Relaxed surfaces of AuMgLi4 (P3m1)

Miller indices refer to the conventional cell with roughly a = 4.6 Å, c = 5.6 Å. A slab's termination, or an adsorbate's site, needn't be the most stable one. Unless it was free, the lattice is the bulk crystal's, which may come from another functional.

A (0001) slab (6 Au, 24 Li and 6 Mg atoms), relaxed in r2SCAN with the first 18 atoms held:
36
Lattice="4.5626 0 0 0 7.9027 0 0 0 31.6157" pbc="T T F"
Li 2.281 1.317 11.849
Li 0 5.268 11.849
Li 0 0 12.925
Li 2.281 3.951 12.925
Li 0 2.634 13.957
Li 2.281 6.586 13.957
Li 2.281 1.317 14.924
Li 0 5.268 14.924
Au 0 0 15.797
Au 2.281 3.951 15.797
Mg 0 2.634 16.672
Mg 2.281 6.586 16.672
Li 2.281 1.317 17.614
Li 0 5.268 17.614
Li 0 0 18.69
Li 2.281 3.951 18.69
Li 0 2.634 19.722
Li 2.281 6.586 19.722
Li 2.281 4.918 7.624
Li 0 7.517 7.732
Li 0 2.799 8.184
Li 2.281 1.258 9.127
Li 0 5.259 9.312
Au 2.281 3.867 10.027
Au 0 0.052 10.269
Mg 2.281 6.552 10.538
Mg 0 2.655 10.93
Li 2.281 1.285 20.673
Li 0 5.297 20.896
Au 2.281 3.868 21.457
Au 0 0.078 21.636
Mg 2.281 6.47 22.383
Mg 0 2.766 22.516
Li 2.281 1.196 23.318
Li 2.281 4.18 24.123
Li 0 7.158 24.154

A (0001) slab (3 Au, 12 Li and 3 Mg atoms), relaxed in r2SCAN with the first 8 atoms held:
18
Lattice="4.5626 0 0 -2.2813 3.9514 0 0 0 30.5839" pbc="T T F"
Li 0 0 11.893
Li 0 2.634 12.925
Li 2.281 1.317 13.892
Au 0 0 14.765
Mg 0 2.634 15.64
Li 2.281 1.317 16.582
Li 0 0 17.659
Li 0 2.634 18.69
Li 0 2.634 7.072
Li 2.281 1.317 8.254
Au 0 0 9.051
Mg 0 2.634 9.856
Li 2.281 1.317 10.889
Li 2.281 1.317 19.565
Au 0 0 20.627
Mg 0 2.634 21.4
Li 2.281 1.317 22.106
Li 0 0 23.287

A (10-11) slab (5 Au, 20 Li and 5 Mg atoms), relaxed in r2SCAN with the first 12 atoms held:
30
Lattice="4.5626 0 0 2.2813 6.9894 0 0 0 29.0817" pbc="T T F"
Li 4.563 4.766 12.038
Li 4.563 0.261 12.144
Au 2.281 2.523 12.098
Mg 4.563 2.5 13.679
Li 2.281 4.91 13.733
Li 2.281 0.314 13.777
Li 2.281 2.532 15.298
Au 4.563 0.289 15.357
Li 4.563 5.016 15.403
Mg 2.281 0.266 16.938
Li 4.563 2.676 16.993
Li 2.281 5.069 17.036
Li 4.563 2.619 7.175
Mg 4.563 6.944 7.164
Li 2.281 4.772 7.277
Au 4.563 4.821 8.831
Li 4.563 0.09 8.86
Li 2.281 2.413 8.942
Mg 2.281 4.736 10.403
Li 4.563 2.591 10.523
Li 2.281 0.141 10.563
Li 4.563 0.294 18.619
Li 2.281 2.761 18.644
Au 4.563 5.033 18.569
Li 4.563 2.832 20.084
Li 2.281 0.129 20.344
Mg 2.281 5.017 20.312
Au 2.281 2.558 21.411
Li 4.563 0.982 22.147
Li 4.563 4.136 22.385

A (10-12) slab (10 Au, 40 Li and 10 Mg atoms), relaxed in r2SCAN with the first 24 atoms held:
60
Lattice="4.5626 0 0 0 19.5643 0 0 0 25.9639" pbc="T T F"
Li 2.281 1.912 10.979
Au 0 6.797 10.97
Li 2.281 11.694 10.979
Au 0 16.579 10.97
Li 2.281 8.931 11.662
Li 2.281 18.714 11.662
Li 0 4.154 11.818
Li 0 13.936 11.818
Mg 2.281 6.248 12.453
Mg 2.281 16.03 12.453
Li 0 1.456 12.589
Li 0 11.238 12.589
Au 2.281 3.605 13.299
Li 0 8.502 13.308
Au 2.281 13.387 13.299
Li 0 18.284 13.308
Li 0 5.739 13.991
Li 0 15.521 13.991
Li 2.281 0.962 14.146
Li 2.281 10.744 14.146
Mg 0 3.056 14.782
Mg 0 12.838 14.782
Li 2.281 8.046 14.918
Li 2.281 17.828 14.918
Li 0 1.017 7.11
Li 0 10.217 7.17
Li 0 17.841 7.584
Mg 2.281 12.739 7.715
Mg 2.281 2.988 7.813
Li 0 5.396 8.632
Au 2.281 0.399 8.673
Li 0 15.007 8.71
Au 2.281 10.303 8.833
Li 2.281 7.477 9.271
Li 0 12.036 9.32
Li 0 2.418 9.43
Li 2.281 17.186 9.415
Mg 0 9.265 9.939
Mg 0 19.198 10.028
Li 2.281 14.404 10.249
Li 2.281 4.693 10.261
Li 2.281 14.972 15.441
Li 2.281 5.161 15.509
Au 0 10.213 15.609
Au 0 0.43 15.661
Li 0 7.637 16.276
Li 2.281 2.427 16.397
Li 2.281 12.387 16.431
Li 0 17.43 16.361
Mg 2.281 9.606 17.202
Li 0 14.808 17.232
Mg 2.281 19.208 17.28
Au 2.281 6.921 17.444
Li 0 5.093 17.501
Au 2.281 16.51 17.493
Li 0 1.586 18.009
Li 0 11.587 17.973
Li 0 7.895 18.861
Li 2.281 14.338 18.974
Li 0 17.167 19.006

A (10-10) slab (4 Au, 16 Li and 4 Mg atoms), relaxed in r2SCAN with the first 10 atoms held:
24
Lattice="4.5626 0 0 0 5.7652 0 0 0 30.1254" pbc="T T F"
Au 0 0.002 12.428
Li 0 2.895 12.428
Mg 2.281 0.877 13.746
Li 2.281 3.927 13.746
Li 0 1.819 15.063
Li 0 4.894 15.063
Au 2.281 0.002 16.38
Li 2.281 2.895 16.38
Mg 0 0.877 17.697
Li 0 3.927 17.697
Li 0 3.571 7.244
Li 2.281 0.612 8.09
Au 2.281 3.487 8.917
Li 0 2.099 9.545
Mg 0 4.921 9.781
Li 2.281 1.489 10.958
Li 2.281 4.566 11.309
Li 2.281 1.926 18.939
Li 2.281 4.958 18.927
Li 0 2.806 20.445
Au 0 5.662 20.367
Li 2.281 4.048 21.401
Mg 2.281 1.019 21.538
Li 0 5.235 22.942
